Relaxed structures: Im-3m Nb(110) on Pmmn Cu3Sn(100)

10 cells of Nb(110) on 3 of Cu3Sn(100), with [3-31] along [01-1]; the film is strained by +1.5% and +0.0% in the plane and −1.1% along its normal. The learned potential PET-MAD placed the film on the substrate, for up to three pairs of terminations. DFT then relaxed up to 6 Å on each side of the interface, with the rest of the substrate held and the rest of the film rigid, and the same atoms of each slab alone.

The interface (Cu54Nb50Sn18), relaxed in r2SCAN+rVV10:
122
Lattice="4.7566 5.4595 0 -9.5132 5.4595 0 0 0 35.84" pbc="T T F"
Sn -0.765 2.734 6.72
Sn -5.522 8.193 6.72
Sn -0.765 8.193 6.72
Cu -3.13 4.05 7.057
Cu 1.627 4.05 7.057
Cu -5.692 5.463 7.058
Cu -0.935 5.463 7.058
Cu 3.821 5.463 7.058
Cu -7.885 6.873 7.056
Cu -3.128 6.873 7.056
Cu 1.628 6.873 7.056
Cu -3.13 9.509 7.057
Cu -1.603 1.422 9.111
Cu -3.889 2.732 9.127
Cu 0.868 2.732 9.127
Cu -6.358 4.039 9.11
Cu -1.602 4.039 9.11
Cu 3.155 4.039 9.11
Sn -8.734 5.462 9.121
Sn -3.977 5.462 9.121
Sn 0.779 5.462 9.121
Cu -6.36 6.882 9.111
Cu -1.603 6.882 9.111
Cu -3.889 8.192 9.127
Cu -3.118 4.073 11.242
Cu 1.639 4.073 11.242
Cu -5.715 5.459 11.227
Cu -0.958 5.459 11.227
Cu 3.798 5.459 11.227
Cu -7.873 6.846 11.243
Cu -3.117 6.846 11.243
Cu 1.64 6.846 11.243
Cu -3.118 9.533 11.242
Sn -0.75 2.73 11.283
Sn -5.506 8.189 11.283
Sn -0.75 8.189 11.283
Cu -1.671 1.326 13.419
Cu -3.811 2.686 13.402
Cu 0.994 2.761 13.422
Cu -1.659 4.105 13.379
Cu -6.42 4.153 13.376
Cu 3.116 4.151 13.4
Sn -4.008 5.448 13.373
Sn -8.775 5.497 13.407
Sn 0.732 5.456 13.43
Cu -6.416 6.816 13.381
Cu -1.659 6.807 13.367
Cu -3.787 8.211 13.394
Sn -0.725 2.718 15.484
Cu -3.124 3.914 15.51
Cu -5.666 5.448 15.461
Cu -1.094 5.475 15.476
Cu -3.204 6.875 15.525
Sn -5.515 8.206 15.486
Sn -0.807 8.205 15.492
Cu 3.851 5.432 15.588
Cu -7.822 6.914 15.634
Cu -3.154 9.623 15.588
Cu 1.59 4.218 15.707
Cu 1.655 6.813 15.748
Sn -3.574 5.293 17.64
Cu -6.374 4.203 17.68
Cu -5.85 6.575 17.674
Cu -1.964 7.283 17.723
Cu 0.625 2.836 17.766
Cu -1.855 2.881 17.824
Cu 2.902 3.443 17.764
Sn -8.701 5.642 17.767
Sn 0.15 5.557 17.772
Cu -4.123 8.464 17.798
Cu -4.253 2.735 17.882
Cu 2.817 5.869 17.894
Nb -1.948 4.388 20.019
Nb -3.881 7.035 20.033
Nb -6.864 7.131 19.988
Nb -5.663 9.791 20.042
Nb -0.197 1.647 20.053
Nb -4.878 4.349 20.057
Nb 1.054 4.303 20.092
Nb -0.956 7.103 20.121
Nb 1.817 7.109 20.087
Nb -2.907 9.731 20.089
Nb 1.853 2.961 22.339
Nb -5.802 5.716 22.335
Nb -2.911 5.704 22.326
Nb -4.824 8.415 22.346
Nb -3.855 2.996 22.368
Nb -1.008 3.007 22.354
Nb -8.634 5.708 22.359
Nb -0.033 5.699 22.372
Nb 2.818 5.716 22.373
Nb -1.973 8.425 22.382
Nb -0.057 1.607 24.63
Nb -4.814 4.337 24.63
Nb -1.96 4.337 24.63
Nb 0.894 4.337 24.63
Nb 3.748 4.337 24.63
Nb -6.716 7.066 24.63
Nb -3.862 7.066 24.63
Nb -1.008 7.066 24.63
Nb 1.845 7.066 24.63
Nb -2.911 9.796 24.63
Nb -3.861 2.973 26.953
Nb -1.007 2.973 26.953
Nb 1.847 2.973 26.953
Nb -8.617 5.703 26.953
Nb -5.763 5.703 26.953
Nb -2.909 5.703 26.953
Nb -0.055 5.703 26.953
Nb 2.798 5.703 26.953
Nb -4.812 8.432 26.953
Nb -1.958 8.432 26.953
Nb -0.054 1.608 29.157
Nb -4.811 4.338 29.157
Nb -1.956 4.338 29.157
Nb 0.897 4.338 29.157
Nb 3.751 4.338 29.157
Nb -6.713 7.067 29.157
Nb -3.859 7.067 29.157
Nb -1.005 7.067 29.157
Nb 1.849 7.067 29.157
Nb -2.908 9.797 29.157

The strained slab of Im-3m Nb(110) alone (Nb50), relaxed in r2SCAN+rVV10:
50
Lattice="4.7566 5.4595 0 -9.5132 5.4595 0 0 0 22.4" pbc="T T F"
Nb -0.063 1.601 6.682
Nb -4.82 4.33 6.682
Nb -1.966 4.33 6.682
Nb 0.888 4.33 6.682
Nb 3.742 4.33 6.682
Nb -6.723 7.06 6.682
Nb -3.869 7.06 6.682
Nb -1.015 7.06 6.682
Nb 1.839 7.06 6.682
Nb -2.917 9.79 6.682
Nb -3.869 2.966 8.893
Nb -1.015 2.966 8.893
Nb 1.839 2.966 8.893
Nb -8.625 5.695 8.893
Nb -5.771 5.695 8.893
Nb -2.917 5.695 8.893
Nb -0.063 5.695 8.893
Nb 2.791 5.695 8.893
Nb -4.82 8.425 8.893
Nb -1.966 8.425 8.893
Nb -0.063 1.601 11.198
Nb -4.82 4.331 11.198
Nb -1.966 4.331 11.198
Nb 0.888 4.331 11.198
Nb 3.742 4.331 11.198
Nb -6.722 7.061 11.198
Nb -3.868 7.061 11.198
Nb -1.014 7.061 11.198
Nb 1.84 7.061 11.198
Nb -2.917 9.79 11.198
Nb -3.867 2.967 13.521
Nb -1.013 2.967 13.521
Nb 1.841 2.967 13.521
Nb -8.623 5.697 13.521
Nb -5.769 5.697 13.521
Nb -2.915 5.697 13.521
Nb -0.061 5.697 13.521
Nb 2.793 5.697 13.521
Nb -4.818 8.426 13.521
Nb -1.964 8.426 13.521
Nb -0.06 1.602 15.725
Nb -4.816 4.332 15.725
Nb -1.962 4.332 15.725
Nb 0.892 4.332 15.725
Nb 3.746 4.332 15.725
Nb -6.719 7.061 15.725
Nb -3.865 7.061 15.725
Nb -1.011 7.061 15.725
Nb 1.843 7.061 15.725
Nb -2.914 9.791 15.725
